Relaxed structures from a DFT study of these cases:
- a single Cu adatom on bare C54-TiSi2(001)
- a 2-atom Cu cluster on bare C54-TiSi2(001)
- a 3-atom Cu cluster on bare C54-TiSi2(001)

They can include metastable forms and reference structures, such as a clean host or a free molecule. Learned potentials proposed many of the starting structures, and made any amorphous part.

A slab (Cu2Si64Ti32), relaxed in PBEsol with the first 48 atoms held:
98
Lattice="12.5473 0 0 -1.763 12.492 0 0 0 25" pbc="T T F"
Si 4.962 0.254 2
Ti 2.242 0.781 2
Si 12.07 1.307 2
Si 9.447 1.816 2
Ti 6.727 2.342 2
Si 4.008 2.869 2
Si 1.384 3.377 2
Ti 11.212 3.904 2
Si 8.493 4.43 2
Si 5.869 4.938 2
Ti 3.15 5.465 2
Si 0.43 5.992 2
Si 10.354 6.5 2
Ti 7.634 7.027 2
Si 4.915 7.553 2
Si 2.292 8.062 2
Ti -0.428 8.588 2
Si 9.4 9.115 2
Si 6.776 9.623 2
Ti 4.057 10.15 2
Si 1.338 10.676 2
Si -1.286 11.184 2
Ti 8.542 11.711 2
Si 5.822 12.238 2
Ti 0 0 4.127
Si 9.828 0.527 4.127
Si 7.204 1.035 4.127
Ti 4.485 1.562 4.127
Si 1.765 2.088 4.127
Si 11.689 2.596 4.127
Ti 8.97 3.123 4.127
Si 6.25 3.65 4.127
Si 3.627 4.158 4.127
Ti 0.907 4.684 4.127
Si 10.735 5.211 4.127
Si 8.111 5.719 4.127
Ti 5.392 6.246 4.127
Si 2.673 6.773 4.127
Si 0.049 7.281 4.127
Ti 9.877 7.807 4.127
Si 7.158 8.334 4.127
Si 4.534 8.842 4.127
Ti 1.814 9.369 4.127
Si -0.905 9.896 4.127
Si 9.019 10.404 4.127
Ti 6.299 10.93 4.127
Si 3.58 11.457 4.127
Si 0.956 11.965 4.127
Ti 6.245 0.028 6.249
Si 8.063 2.074 6.24
Ti 2.715 3.107 6.211
Si 0.002 3.636 6.245
Si 4.487 5.19 6.242
Si 0.997 8.183 6.238
Si 10.704 8.876 6.235
Si 9.88 11.482 6.241
Si 7.211 11.984 6.244
Si 3.553 0.55 6.251
Si 0.93 1.009 6.252
Ti 10.756 1.573 6.257
Si 5.426 2.576 6.26
Si 9.909 4.156 6.259
Ti 7.19 4.684 6.287
Si 1.88 5.626 6.293
Si 8.952 6.766 6.281
Si 6.292 7.31 6.265
Ti 8.081 9.371 6.302
Si 5.313 9.969 6.345
Si 2.76 10.46 6.299
Ti -0.87 6.245 6.362
Ti 3.617 7.808 6.392
Ti 0.06 10.887 6.357
Si -0.402 8.772 8.186
Cu 1.858 9.363 8.173
Si 11.258 0.215 8.333
Si 7.68 3.23 8.328
Si 7.433 10.764 8.329
Ti 8.637 0.828 8.381
Si 5.919 1.366 8.399
Si 3.159 1.911 8.392
Ti 0.459 2.291 8.361
Si 10.307 2.934 8.364
Ti 5.021 3.867 8.367
Si 2.329 4.268 8.431
Si -0.377 4.701 8.395
Ti 9.32 5.384 8.395
Si 6.749 6.165 8.351
Si 4.198 6.251 8.406
Si 8.717 7.928 8.406
Ti 5.793 8.595 8.406
Ti 10.082 10.188 8.381
Ti 2.337 11.946 8.406
Si -0.505 12.313 8.351
Ti 1.305 6.766 8.458
Si 5.057 11.515 8.538
Si 11.29 6.752 9.111
Si 3.295 8.055 9.454
Cu 3.708 10.185 9.673

A slab (Cu3Si64Ti32), relaxed in r2SCAN+rVV10 with the first 48 atoms held:
99
Lattice="12.5473 0 0 -1.763 12.492 0 0 0 25" pbc="T T F"
Si 4.962 0.254 2
Ti 2.242 0.781 2
Si 12.07 1.307 2
Si 9.447 1.816 2
Ti 6.727 2.342 2
Si 4.008 2.869 2
Si 1.384 3.377 2
Ti 11.212 3.904 2
Si 8.493 4.43 2
Si 5.869 4.938 2
Ti 3.15 5.465 2
Si 0.43 5.992 2
Si 10.354 6.5 2
Ti 7.634 7.027 2
Si 4.915 7.553 2
Si 2.292 8.062 2
Ti -0.428 8.588 2
Si 9.4 9.115 2
Si 6.776 9.623 2
Ti 4.057 10.15 2
Si 1.338 10.676 2
Si -1.286 11.184 2
Ti 8.542 11.711 2
Si 5.822 12.238 2
Ti 0 0 4.127
Si 9.828 0.527 4.127
Si 7.204 1.035 4.127
Ti 4.485 1.562 4.127
Si 1.765 2.088 4.127
Si 11.689 2.596 4.127
Ti 8.97 3.123 4.127
Si 6.25 3.65 4.127
Si 3.627 4.158 4.127
Ti 0.907 4.684 4.127
Si 10.735 5.211 4.127
Si 8.111 5.719 4.127
Ti 5.392 6.246 4.127
Si 2.673 6.773 4.127
Si 0.049 7.281 4.127
Ti 9.877 7.807 4.127
Si 7.158 8.334 4.127
Si 4.534 8.842 4.127
Ti 1.814 9.369 4.127
Si -0.905 9.896 4.127
Si 9.019 10.404 4.127
Ti 6.299 10.93 4.127
Si 3.58 11.457 4.127
Si 0.956 11.965 4.127
Si 5.432 2.592 6.233
Ti 2.7 3.128 6.246
Si 4.462 5.221 6.243
Si 6.324 7.208 6.229
Si 1.032 8.21 6.225
Ti 7.984 9.366 6.241
Si 5.368 9.857 6.197
Si 9.928 11.399 6.178
Si 3.523 0.59 6.279
Si 0.993 1.055 6.251
Si 8.087 2.059 6.293
Si -0.012 3.643 6.258
Si 9.927 4.116 6.274
Ti 7.22 4.662 6.26
Si 1.86 5.653 6.304
Ti -0.88 6.254 6.346
Si 8.998 6.806 6.312
Si 10.599 9.008 6.275
Si 2.642 10.477 6.255
Si 7.343 11.954 6.313
Ti 10.813 1.484 6.375
Ti 3.616 7.84 6.367
Ti 0.053 10.891 6.367
Ti 4.533 12.425 6.448
Cu -0.491 8.496 7.881
Si -1.447 12.383 8.233
Ti 5.081 3.978 8.349
Si 4.199 6.368 8.347
Ti 5.876 8.507 8.276
Si 3.912 10.056 8.299
Si 6.29 10.922 8.309
Si 5.744 1.579 8.395
Ti 0.572 2.401 8.409
Si 10.331 2.974 8.422
Si 7.692 3.321 8.367
Si -0.38 4.747 8.422
Ti 9.372 5.43 8.386
Si 6.742 6.078 8.359
Si 8.428 7.975 8.39
Ti 8.847 10.918 8.365
Ti 2.156 11.938 8.428
Ti 8.524 0.837 8.482
Si 2.432 4.387 8.469
Ti 1.435 6.863 8.475
Si 1.53 9.475 8.491
Si 3.237 2.119 8.602
Cu -0.541 10.535 9.083
Si 11.416 6.748 9.181
Si 11.004 0.896 9.27
Cu 10.241 8.787 9.444
Si 4.546 12.157 9.484

A slab (Cu3Si64Ti32), relaxed in RPBE with the first 48 atoms held:
99
Lattice="12.5473 0 0 -1.763 12.492 0 0 0 25" pbc="T T F"
Si 4.962 0.254 2
Ti 2.242 0.781 2
Si 12.07 1.307 2
Si 9.447 1.816 2
Ti 6.727 2.342 2
Si 4.008 2.869 2
Si 1.384 3.377 2
Ti 11.212 3.904 2
Si 8.493 4.43 2
Si 5.869 4.938 2
Ti 3.15 5.465 2
Si 0.43 5.992 2
Si 10.354 6.5 2
Ti 7.634 7.027 2
Si 4.915 7.553 2
Si 2.292 8.062 2
Ti -0.428 8.588 2
Si 9.4 9.115 2
Si 6.776 9.623 2
Ti 4.057 10.15 2
Si 1.338 10.676 2
Si -1.286 11.184 2
Ti 8.542 11.711 2
Si 5.822 12.238 2
Ti 0 0 4.127
Si 9.828 0.527 4.127
Si 7.204 1.035 4.127
Ti 4.485 1.562 4.127
Si 1.765 2.088 4.127
Si 11.689 2.596 4.127
Ti 8.97 3.123 4.127
Si 6.25 3.65 4.127
Si 3.627 4.158 4.127
Ti 0.907 4.684 4.127
Si 10.735 5.211 4.127
Si 8.111 5.719 4.127
Ti 5.392 6.246 4.127
Si 2.673 6.773 4.127
Si 0.049 7.281 4.127
Ti 9.877 7.807 4.127
Si 7.158 8.334 4.127
Si 4.534 8.842 4.127
Ti 1.814 9.369 4.127
Si -0.905 9.896 4.127
Si 9.019 10.404 4.127
Ti 6.299 10.93 4.127
Si 3.58 11.457 4.127
Si 0.956 11.965 4.127
Si 5.37 9.854 6.243
Si 9.921 11.405 6.211
Si 3.533 0.587 6.316
Si 0.994 1.054 6.279
Si 8.077 2.075 6.343
Si 5.438 2.596 6.275
Ti 2.701 3.129 6.282
Si -0.015 3.644 6.292
Si 9.93 4.119 6.315
Ti 7.218 4.665 6.275
Si 4.458 5.227 6.285
Si 1.855 5.661 6.343
Si 9 6.792 6.342
Si 6.337 7.199 6.271
Si 0.995 8.227 6.276
Si 10.604 8.987 6.283
Ti 7.992 9.362 6.271
Si 2.659 10.472 6.297
Ti 10.808 1.487 6.409
Ti -0.881 6.259 6.388
Ti 3.611 7.841 6.391
Ti 0.046 10.887 6.407
Si 7.33 11.961 6.359
Ti 4.537 12.432 6.488
Cu -0.56 8.501 7.996
Si -1.411 12.362 8.284
Si 7.667 3.389 8.448
Ti 5.055 3.983 8.431
Si 6.771 6.034 8.436
Si 4.195 6.397 8.412
Si 8.506 7.992 8.433
Ti 5.907 8.502 8.359
Si 3.911 10.039 8.4
Si 6.303 10.93 8.406
Ti 8.874 10.894 8.435
Si 5.748 1.574 8.47
Ti 0.578 2.389 8.474
Si 10.349 2.968 8.489
Si 2.408 4.383 8.53
Si -0.361 4.758 8.482
Ti 9.396 5.435 8.475
Ti 2.136 11.94 8.505
Ti 8.537 0.858 8.566
Ti 1.432 6.865 8.559
Si 1.529 9.463 8.582
Si 3.232 2.097 8.658
Cu -0.518 10.546 9.302
Si 11.034 0.881 9.377
Si 11.442 6.734 9.383
Si 4.543 12.157 9.623
Cu 10.218 8.787 9.749

A slab (Cu3Si64Ti32), relaxed in PBEsol with the first 48 atoms held:
99
Lattice="12.5473 0 0 -1.763 12.492 0 0 0 25" pbc="T T F"
Si 4.962 0.254 2
Ti 2.242 0.781 2
Si 12.07 1.307 2
Si 9.447 1.816 2
Ti 6.727 2.342 2
Si 4.008 2.869 2
Si 1.384 3.377 2
Ti 11.212 3.904 2
Si 8.493 4.43 2
Si 5.869 4.938 2
Ti 3.15 5.465 2
Si 0.43 5.992 2
Si 10.354 6.5 2
Ti 7.634 7.027 2
Si 4.915 7.553 2
Si 2.292 8.062 2
Ti -0.428 8.588 2
Si 9.4 9.115 2
Si 6.776 9.623 2
Ti 4.057 10.15 2
Si 1.338 10.676 2
Si -1.286 11.184 2
Ti 8.542 11.711 2
Si 5.822 12.238 2
Ti 0 0 4.127
Si 9.828 0.527 4.127
Si 7.204 1.035 4.127
Ti 4.485 1.562 4.127
Si 1.765 2.088 4.127
Si 11.689 2.596 4.127
Ti 8.97 3.123 4.127
Si 6.25 3.65 4.127
Si 3.627 4.158 4.127
Ti 0.907 4.684 4.127
Si 10.735 5.211 4.127
Si 8.111 5.719 4.127
Ti 5.392 6.246 4.127
Si 2.673 6.773 4.127
Si 0.049 7.281 4.127
Ti 9.877 7.807 4.127
Si 7.158 8.334 4.127
Si 4.534 8.842 4.127
Ti 1.814 9.369 4.127
Si -0.905 9.896 4.127
Si 9.019 10.404 4.127
Ti 6.299 10.93 4.127
Si 3.58 11.457 4.127
Si 0.956 11.965 4.127
Si 0.986 1.064 6.246
Si 5.421 2.599 6.229
Ti 2.697 3.132 6.233
Ti 7.214 4.661 6.246
Si 4.472 5.22 6.241
Si 6.322 7.204 6.225
Si 1.034 8.21 6.215
Ti 7.985 9.365 6.245
Si 5.383 9.85 6.197
Si 9.934 11.427 6.171
Si 3.528 0.596 6.292
Si 8.087 2.062 6.29
Si -0.015 3.648 6.251
Si 9.912 4.125 6.264
Si 1.851 5.657 6.295
Ti -0.879 6.258 6.339
Si 9.01 6.787 6.3
Si 10.582 8.999 6.284
Si 2.647 10.478 6.251
Si 7.343 11.956 6.308
Ti 10.805 1.491 6.364
Ti 3.618 7.841 6.36
Ti 0.052 10.893 6.373
Ti 4.538 12.424 6.44
Cu -0.481 8.517 7.873
Si -1.374 12.394 8.25
Ti 5.041 3.971 8.348
Si 4.183 6.383 8.338
Ti 5.907 8.493 8.277
Si 3.937 10.031 8.296
Si 6.337 10.911 8.319
Ti 8.888 10.924 8.337
Si 5.74 1.572 8.387
Ti 0.56 2.41 8.396
Si 10.342 2.981 8.408
Si 7.654 3.344 8.363
Si 2.401 4.382 8.435
Si -0.363 4.769 8.415
Ti 9.351 5.409 8.381
Si 6.742 6.04 8.353
Si 8.475 7.976 8.371
Ti 2.186 11.913 8.426
Ti 8.532 0.842 8.464
Si 3.214 2.051 8.518
Ti 1.418 6.856 8.46
Si 1.557 9.452 8.489
Si 11.348 6.774 9.111
Cu -0.475 10.547 9.089
Si 11.015 0.885 9.212
Cu 10.261 8.868 9.446
Si 4.573 12.145 9.463
